Relaxed structures: Fm-3m Be2C(111) on R-3m RbYS2(0001)

7 cells of Be2C(111) on 4 of RbYS2(0001), with [12-3] along [1-210]; the film is strained by +0.0% and +0.0% in the plane and +0.1% along its normal. The learned potential PET-MAD placed the film on the substrate, for up to three pairs of terminations. DFT then relaxed up to 6 Å on each side of the interface, with the rest of the substrate held and the rest of the film rigid, and the same atoms of each slab alone.

The interface (112 Be, 56 C, 12 Rb, 24 S and 12 Y atoms), relaxed in r2SCAN+rVV10:
216
Lattice="-8.095 0 0 4.0475 -7.0104 0 0 0 57.6" pbc="T T F"
Rb -2.05 -3.521 6.891
Rb -4.074 -0.015 6.891
S -0.012 -4.678 8.939
S -2.036 -1.173 8.939
S -4.044 -4.669 8.964
S -6.068 -1.164 8.964
Y -2.047 -5.854 10.44
Y 2.036 -5.836 10.397
Y -4.071 -2.348 10.44
Y 0.012 -2.33 10.397
S 0.011 -7.001 11.903
S -2.012 -3.495 11.903
S 2.007 -3.512 11.903
S -0.017 -0.007 11.903
Rb -4.048 -4.674 14.212
Rb 0 -4.674 14.212
Rb -6.071 -1.168 14.212
Rb -2.024 -1.168 14.212
S -2.024 -5.842 16.544
S 2.024 -5.842 16.544
S -4.048 -2.337 16.544
S 0 -2.337 16.544
Y -2.024 -3.505 18.02
Y 2.024 -3.505 18.02
Y -4.047 0 18.02
Y 0 0 18.02
S -4.048 -4.674 19.497
S 0 -4.674 19.497
S -6.071 -1.168 19.497
S -2.024 -1.168 19.497
Rb -2.024 -5.842 21.829
Rb 2.024 -5.842 21.829
Rb -4.048 -2.337 21.829
Rb 0 -2.337 21.829
S -4.037 -7.003 24.159
S -6.061 -3.496 24.158
S -2.035 -3.509 24.162
S -4.059 -0.004 24.163
Y 0.018 -4.659 25.622
Y -2.006 -1.155 25.624
Y -4.07 -4.682 25.653
Y -6.094 -1.178 25.654
S -2.027 -5.837 27.119
S 2.022 -5.837 27.105
S -4.048 -2.335 27.12
S -0.003 -2.334 27.11
Rb 0.006 -6.995 29.099
Rb -2.011 -3.495 29.119
Be -4.122 -6.163 32.239
Be 1.668 -4.156 32.241
Be -1.229 -5.163 32.288
Be -3.555 -3.159 32.282
Be -0.638 -2.146 32.265
Be -5.864 -1.159 32.261
Be -2.951 -0.151 32.294
C -0.65 -6.83 32.734
C 2.242 -5.828 32.745
C -2.964 -4.825 32.735
C -0.073 -3.824 32.732
C -5.277 -2.823 32.746
C -2.384 -1.821 32.731
C -7.588 -0.82 32.748
Be -2.394 -6.5 33.369
Be 0.514 -5.485 33.368
Be -4.704 -4.501 33.37
Be -1.806 -3.485 33.363
Be 1.088 -2.494 33.372
Be -4.127 -1.486 33.368
Be -1.216 -0.483 33.374
Be -0.651 -6.827 34.651
Be 2.24 -5.829 34.654
Be -2.963 -4.825 34.65
Be -0.074 -3.824 34.653
Be -5.275 -2.825 34.653
Be -2.386 -1.82 34.652
Be -7.587 -0.822 34.654
C -2.385 -6.494 35.264
C 0.505 -5.493 35.264
C -4.697 -4.493 35.265
C -1.807 -3.49 35.262
C 1.084 -2.491 35.266
C -4.119 -1.487 35.264
C -1.229 -0.487 35.265
Be -4.119 -6.161 35.891
Be -1.229 -5.16 35.89
Be 1.662 -4.158 35.891
Be -3.541 -3.157 35.89
Be -0.651 -2.155 35.891
Be -5.854 -1.154 35.89
Be -2.964 -0.153 35.891
Be -2.385 -6.495 37.135
Be 0.506 -5.494 37.135
Be -4.698 -4.492 37.135
Be -1.807 -3.491 37.135
Be 1.084 -2.49 37.135
Be -4.12 -1.488 37.135
Be -1.229 -0.487 37.135
C -4.12 -6.162 37.761
C -1.229 -5.16 37.761
C 1.662 -4.159 37.761
C -3.542 -3.157 37.761
C -0.651 -2.156 37.761
C -5.854 -1.154 37.761
C -2.963 -0.153 37.761
Be -0.651 -6.829 38.386
Be 2.24 -5.828 38.386
Be -2.963 -4.826 38.386
Be -0.072 -3.825 38.386
Be -5.276 -2.823 38.386
Be -2.385 -1.822 38.386
Be -7.589 -0.82 38.386
Be -4.12 -6.162 39.636
Be -1.229 -5.16 39.636
Be 1.662 -4.159 39.636
Be -3.542 -3.157 39.636
Be -0.651 -2.156 39.636
Be -5.854 -1.154 39.636
Be -2.963 -0.153 39.636
C -0.651 -6.829 40.261
C 2.24 -5.828 40.261
C -2.963 -4.826 40.261
C -0.072 -3.825 40.261
C -5.276 -2.823 40.261
C -2.385 -1.822 40.261
C -7.589 -0.82 40.261
Be -2.385 -6.495 40.887
Be 0.506 -5.494 40.887
Be -4.698 -4.492 40.887
Be -1.807 -3.491 40.887
Be 1.084 -2.49 40.887
Be -4.12 -1.488 40.887
Be -1.229 -0.487 40.887
Be -0.651 -6.829 42.137
Be 2.24 -5.828 42.137
Be -2.963 -4.826 42.137
Be -0.072 -3.825 42.137
Be -5.276 -2.823 42.137
Be -2.385 -1.822 42.137
Be -7.589 -0.82 42.137
C -2.385 -6.495 42.762
C 0.506 -5.494 42.762
C -4.698 -4.492 42.762
C -1.807 -3.491 42.762
C 1.084 -2.49 42.762
C -4.12 -1.488 42.762
C -1.229 -0.487 42.762
Be -4.12 -6.162 43.388
Be -1.229 -5.16 43.388
Be 1.662 -4.159 43.388
Be -3.542 -3.157 43.388
Be -0.651 -2.156 43.388
Be -5.854 -1.154 43.388
Be -2.963 -0.153 43.388
Be -2.385 -6.495 44.638
Be 0.506 -5.494 44.638
Be -4.698 -4.492 44.638
Be -1.807 -3.491 44.638
Be 1.084 -2.49 44.638
Be -4.12 -1.488 44.638
Be -1.229 -0.487 44.638
C -4.12 -6.162 45.263
C -1.229 -5.16 45.263
C 1.662 -4.159 45.263
C -3.542 -3.157 45.263
C -0.651 -2.156 45.263
C -5.854 -1.154 45.263
C -2.963 -0.153 45.263
Be -0.651 -6.829 45.888
Be 2.24 -5.828 45.888
Be -2.963 -4.826 45.888
Be -0.072 -3.825 45.888
Be -5.276 -2.823 45.888
Be -2.385 -1.822 45.888
Be -7.589 -0.82 45.888
Be -4.12 -6.162 47.13
Be -1.229 -5.161 47.13
Be 1.662 -4.159 47.13
Be -3.542 -3.158 47.13
Be -0.651 -2.156 47.13
Be -5.854 -1.155 47.13
Be -2.963 -0.153 47.13
C -0.651 -6.83 47.739
C 2.241 -5.828 47.739
C -2.963 -4.827 47.739
C -0.072 -3.825 47.739
C -5.276 -2.824 47.739
C -2.385 -1.822 47.739
C -7.589 -0.821 47.739
Be -2.385 -6.496 48.375
Be 0.506 -5.494 48.375
Be -4.698 -4.493 48.375
Be -1.807 -3.491 48.375
Be 1.084 -2.49 48.375
Be -4.12 -1.488 48.375
Be -1.229 -0.487 48.375
Be -0.65 -6.83 49.63
Be 2.241 -5.829 49.63
Be -2.963 -4.827 49.63
Be -0.072 -3.826 49.63
Be -5.276 -2.824 49.63
Be -2.385 -1.823 49.63
Be -7.589 -0.821 49.63
C -2.385 -6.496 50.251
C 0.506 -5.495 50.251
C -4.698 -4.493 50.251
C -1.807 -3.492 50.251
C 1.084 -2.49 50.251
C -4.12 -1.488 50.251
C -1.229 -0.487 50.251
Be -4.12 -6.163 50.724
Be -1.229 -5.161 50.724
Be 1.662 -4.16 50.724
Be -3.542 -3.158 50.724
Be -0.651 -2.157 50.724
Be -5.855 -1.155 50.724
Be -2.964 -0.154 50.724

The strained slab of Fm-3m Be2C(111) alone (112 Be and 56 C atoms), relaxed in r2SCAN+rVV10:
168
Lattice="-8.095 0 0 4.0475 -7.0104 0 0 0 32" pbc="T T F"
Be -4.118 -6.162 6.756
Be -1.227 -5.16 6.756
Be 1.664 -4.159 6.756
Be -3.54 -3.157 6.756
Be -0.649 -2.156 6.756
Be -5.853 -1.154 6.756
Be -2.962 -0.153 6.756
C -0.649 -6.829 7.229
C 2.242 -5.828 7.229
C -2.962 -4.826 7.229
C -0.071 -3.825 7.229
C -5.275 -2.823 7.229
C -2.384 -1.822 7.229
C -7.588 -0.82 7.229
Be -2.384 -6.496 7.857
Be 0.507 -5.494 7.857
Be -4.697 -4.493 7.857
Be -1.806 -3.491 7.857
Be 1.085 -2.49 7.857
Be -4.119 -1.488 7.857
Be -1.227 -0.487 7.857
Be -0.649 -6.83 9.141
Be 2.242 -5.828 9.141
Be -2.962 -4.827 9.141
Be -0.071 -3.825 9.141
Be -5.275 -2.824 9.141
Be -2.384 -1.822 9.141
Be -7.588 -0.821 9.141
C -2.384 -6.496 9.754
C 0.507 -5.494 9.754
C -4.697 -4.493 9.754
C -1.806 -3.491 9.754
C 1.085 -2.49 9.754
C -4.119 -1.488 9.754
C -1.228 -0.487 9.754
Be -4.119 -6.162 10.379
Be -1.228 -5.161 10.379
Be 1.663 -4.159 10.379
Be -3.541 -3.158 10.379
Be -0.649 -2.156 10.379
Be -5.853 -1.155 10.379
Be -2.962 -0.153 10.379
Be -2.384 -6.496 11.624
Be 0.507 -5.495 11.624
Be -4.697 -4.493 11.624
Be -1.806 -3.492 11.624
Be 1.085 -2.49 11.624
Be -4.119 -1.489 11.624
Be -1.228 -0.487 11.624
C -4.119 -6.162 12.249
C -1.228 -5.161 12.249
C 1.664 -4.159 12.249
C -3.54 -3.158 12.249
C -0.649 -2.156 12.249
C -5.853 -1.155 12.249
C -2.962 -0.153 12.249
Be -0.649 -6.83 12.874
Be 2.242 -5.828 12.874
Be -2.962 -4.827 12.874
Be -0.071 -3.825 12.874
Be -5.275 -2.824 12.874
Be -2.384 -1.822 12.874
Be -7.588 -0.821 12.874
Be -4.119 -6.162 14.125
Be -1.228 -5.161 14.125
Be 1.664 -4.159 14.125
Be -3.54 -3.158 14.125
Be -0.649 -2.156 14.125
Be -5.853 -1.155 14.125
Be -2.962 -0.153 14.125
C -0.649 -6.83 14.75
C 2.242 -5.828 14.75
C -2.962 -4.827 14.75
C -0.071 -3.825 14.75
C -5.275 -2.824 14.75
C -2.384 -1.822 14.75
C -7.588 -0.821 14.75
Be -2.384 -6.496 15.375
Be 0.507 -5.495 15.375
Be -4.697 -4.493 15.375
Be -1.806 -3.492 15.375
Be 1.085 -2.49 15.375
Be -4.119 -1.489 15.375
Be -1.228 -0.487 15.375
Be -0.649 -6.83 16.625
Be 2.242 -5.828 16.625
Be -2.962 -4.827 16.625
Be -0.071 -3.825 16.625
Be -5.275 -2.824 16.625
Be -2.384 -1.822 16.625
Be -7.588 -0.821 16.625
C -2.384 -6.496 17.251
C 0.507 -5.495 17.251
C -4.697 -4.493 17.251
C -1.806 -3.492 17.251
C 1.085 -2.49 17.251
C -4.119 -1.489 17.251
C -1.228 -0.487 17.251
Be -4.119 -6.162 17.876
Be -1.228 -5.161 17.876
Be 1.664 -4.159 17.876
Be -3.54 -3.158 17.876
Be -0.649 -2.156 17.876
Be -5.853 -1.155 17.876
Be -2.962 -0.153 17.876
Be -2.384 -6.496 19.126
Be 0.507 -5.495 19.126
Be -4.697 -4.493 19.126
Be -1.806 -3.492 19.126
Be 1.085 -2.49 19.126
Be -4.119 -1.489 19.126
Be -1.228 -0.487 19.126
C -4.119 -6.162 19.752
C -1.228 -5.161 19.752
C 1.664 -4.159 19.752
C -3.54 -3.158 19.752
C -0.649 -2.156 19.752
C -5.853 -1.155 19.752
C -2.962 -0.153 19.752
Be -0.649 -6.83 20.377
Be 2.242 -5.828 20.377
Be -2.962 -4.827 20.377
Be -0.071 -3.825 20.377
Be -5.275 -2.824 20.377
Be -2.384 -1.822 20.377
Be -7.588 -0.821 20.377
Be -4.119 -6.163 21.618
Be -1.227 -5.161 21.618
Be 1.664 -4.16 21.618
Be -3.54 -3.158 21.618
Be -0.649 -2.157 21.618
Be -5.853 -1.155 21.618
Be -2.962 -0.154 21.618
C -0.649 -6.83 22.227
C 2.242 -5.829 22.227
C -2.962 -4.827 22.227
C -0.071 -3.826 22.227
C -5.275 -2.824 22.227
C -2.384 -1.823 22.227
C -7.588 -0.821 22.227
Be -2.384 -6.496 22.863
Be 0.507 -5.495 22.863
Be -4.697 -4.493 22.863
Be -1.806 -3.492 22.863
Be 1.085 -2.49 22.863
Be -4.118 -1.489 22.863
Be -1.227 -0.487 22.863
Be -0.649 -6.831 24.118
Be 2.242 -5.829 24.118
Be -2.962 -4.828 24.118
Be -0.07 -3.826 24.118
Be -5.274 -2.825 24.118
Be -2.383 -1.823 24.118
Be -7.587 -0.822 24.118
C -2.384 -6.497 24.74
C 0.507 -5.495 24.74
C -4.697 -4.494 24.74
C -1.806 -3.492 24.74
C 1.085 -2.491 24.74
C -4.119 -1.489 24.74
C -1.228 -0.488 24.74
Be -4.119 -6.163 25.212
Be -1.228 -5.162 25.212
Be 1.663 -4.16 25.212
Be -3.541 -3.159 25.212
Be -0.65 -2.158 25.212
Be -5.854 -1.156 25.212
Be -2.963 -0.154 25.212
